Relaxed structures from a DFT study of the gas-phase ligand exchange TiI4 + Al(CH3)2Cl → TiClI3 + Al(CH3)2I

They can include metastable forms and fragments. Learned potentials proposed many of the starting structures.

An intermediate (1 Al, 2 C, 1 Cl, 6 H, 4 I and 1 Ti atoms, singlet), relaxed in ωB97X-D3(BJ):
15
pbc="F F F"
Ti 0.441 -2.109 1.686
I 2.06 -0.789 3.039
I -1.348 -3.073 3.177
I 1.743 -4.266 1.426
I 0.816 -1.782 -0.976
Al -0.278 0.604 -0.616
C 1.166 1.853 -0.264
H 1.727 2.085 -1.186
H 1.882 1.455 0.472
H 0.778 2.808 0.131
C -1.748 0.814 -1.865
H -2.412 -0.065 -1.865
H -1.381 0.956 -2.896
H -2.362 1.697 -1.614
Cl -1.087 -0.188 1.351
